Relaxed structures: V2Pd

In V2Pd, every Pd atom was replaced by Cu, Ag or Pt. Each began in the structure of V2Pd, and the atoms and the lattice relaxed within its symmetry.

V2Pd (Fmmm), relaxed in PBEsol (our DFT code):
{"group": "Fmmm", "cell": {"a": 3.287, "b": 4.066, "c": 12.097}, "sites": [["Pd", "4a", 0, 0, 0], ["V", "8i", 0, 0, 0.3298]]}

V2Pd (Fmmm), relaxed in rev-vdW-DF2 (VASP):
{"group": "Fmmm", "cell": {"a": 3.294, "b": 4.102, "c": 12.208}, "sites": [["Pd", "4a", 0, 0, 0], ["V", "8i", 0, 0, 0.3295]]}

V2Pd (Fmmm), relaxed in r2SCAN+SOC (our DFT code):
{"group": "Fmmm", "cell": {"a": 3.271, "b": 4.123, "c": 12.223}, "sites": [["Pd", "4a", 0, 0, 0], ["V", "8i", 0, 0, 0.3293]]}

V2Pd (Fmmm), relaxed in HSE12s (our DFT code):
{"group": "Fmmm", "cell": {"a": 3.205, "b": 4.102, "c": 12.312}, "sites": [["Pd", "4a", 0, 0, 0], ["V", "8i", 0, 0, 0.3286]]}

V2Pd (Fmmm), relaxed in HSE06 (our DFT code):
{"group": "Fmmm", "cell": {"a": 3.219, "b": 4.121, "c": 12.285}, "sites": [["Pd", "4a", 0, 0, 0], ["V", "8i", 0, 0, 0.3284]]}

V2Pd (Fmmm), relaxed in optB88-vdW (SIESTA):
{"group": "Fmmm", "cell": {"a": 3.285, "b": 4.167, "c": 12.292}, "sites": [["Pd", "4a", 0, 0, 0], ["V", "8i", 0, 0, 0.3288]]}

V2Cu (Fmmm), relaxed in PBEsol (our DFT code):
{"group": "Fmmm", "cell": {"a": 3.124, "b": 3.821, "c": 12.415}, "sites": [["Cu", "4a", 0, 0, 0], ["V", "8i", 0, 0, 0.3328]]}

V2Cu (Fmmm), relaxed in rev-vdW-DF2 (VASP):
{"group": "Fmmm", "cell": {"a": 3.148, "b": 3.855, "c": 12.517}, "sites": [["Cu", "4a", 0, 0, 0], ["V", "8i", 0, 0, 0.3324]]}

V2Cu (Fmmm), relaxed in r2SCAN+SOC (our DFT code):
{"group": "Fmmm", "cell": {"a": 3.166, "b": 3.832, "c": 12.462}, "sites": [["Cu", "4a", 0, 0, 0], ["V", "8i", 0, 0, 0.3328]]}

V2Cu (Fmmm), relaxed in HSE06 (our DFT code):
{"group": "Fmmm", "cell": {"a": 3.111, "b": 3.846, "c": 12.686}, "sites": [["Cu", "4a", 0, 0, 0], ["V", "8i", 0, 0, 0.3303]]}

V2Ag (Fmmm), relaxed in rev-vdW-DF2 (VASP):
{"group": "Fmmm", "cell": {"a": 3.111, "b": 4.29, "c": 13.093}, "sites": [["Ag", "4a", 0, 0, 0], ["V", "8i", 0, 0, 0.3224]]}

V2Ag (Fmmm), relaxed in r2SCAN+SOC (our DFT code):
{"group": "Fmmm", "cell": {"a": 3.09, "b": 4.347, "c": 13.07}, "sites": [["Ag", "4a", 0, 0, 0], ["V", "8i", 0, 0, 0.3216]]}

V2Ag (Fmmm), relaxed in HSE12s (our DFT code):
{"group": "Fmmm", "cell": {"a": 3.162, "b": 4.092, "c": 13.434}, "sites": [["Ag", "4a", 0, 0, 0], ["V", "8i", 0, 0, 0.3227]]}

V2Ag (Fmmm), relaxed in HSE06 (our DFT code):
{"group": "Fmmm", "cell": {"a": 3.053, "b": 4.389, "c": 13.079}, "sites": [["Ag", "4a", 0, 0, 0], ["V", "8i", 0, 0, 0.32]]}

V2Ag (Fmmm), relaxed in optB88-vdW (SIESTA):
{"group": "Fmmm", "cell": {"a": 3.125, "b": 4.381, "c": 13.132}, "sites": [["Ag", "4a", 0, 0, 0], ["V", "8i", 0, 0, 0.321]]}

V2Pt (Fmmm), relaxed in PBEsol (our DFT code):
{"group": "Fmmm", "cell": {"a": 3.716, "b": 3.77, "c": 11.749}, "sites": [["Pt", "4a", 0, 0, 0], ["V", "8i", 0, 0, 0.3336]]}

V2Pt (Fmmm), relaxed in rev-vdW-DF2 (VASP):
{"group": "Fmmm", "cell": {"a": 3.691, "b": 3.842, "c": 11.833}, "sites": [["Pt", "4a", 0, 0, 0], ["V", "8i", 0, 0, 0.3333]]}

V2Pt (Fmmm), relaxed in r2SCAN+SOC (our DFT code):
{"group": "Fmmm", "cell": {"a": 3.648, "b": 3.855, "c": 11.885}, "sites": [["Pt", "4a", 0, 0, 0], ["V", "8i", 0, 0, 0.3342]]}

V2Pt (Fmmm), relaxed in HSE06 (our DFT code):
{"group": "Fmmm", "cell": {"a": 3.704, "b": 3.73, "c": 11.941}, "sites": [["Pt", "4a", 0, 0, 0], ["V", "8i", 0, 0, 0.3347]]}

V2Cu (Fmmm), held on the lattice of V2Pd, relaxed in PBEsol (our DFT code):
{"group": "Fmmm", "cell": {"a": 3.287, "b": 4.066, "c": 12.097}, "sites": [["Cu", "4a", 0, 0, 0], ["V", "8i", 0, 0, 0.3321]]}

V2Cu (Fmmm), held on the lattice of V2Pd, relaxed in rev-vdW-DF2 (VASP):
{"group": "Fmmm", "cell": {"a": 3.294, "b": 4.102, "c": 12.208}, "sites": [["Cu", "4a", 0, 0, 0], ["V", "8i", 0, 0, 0.3316]]}

V2Cu (Fmmm), held on the lattice of V2Pd, relaxed in r2SCAN+SOC (our DFT code):
{"group": "Fmmm", "cell": {"a": 3.271, "b": 4.123, "c": 12.223}, "sites": [["Cu", "4a", 0, 0, 0], ["V", "8i", 0, 0, 0.3317]]}

V2Cu (Fmmm), held on the lattice of V2Pd, relaxed in HSE06 (our DFT code):
{"group": "Fmmm", "cell": {"a": 3.219, "b": 4.121, "c": 12.284}, "sites": [["Cu", "4a", 0, 0, 0], ["V", "8i", 0, 0, 0.3293]]}
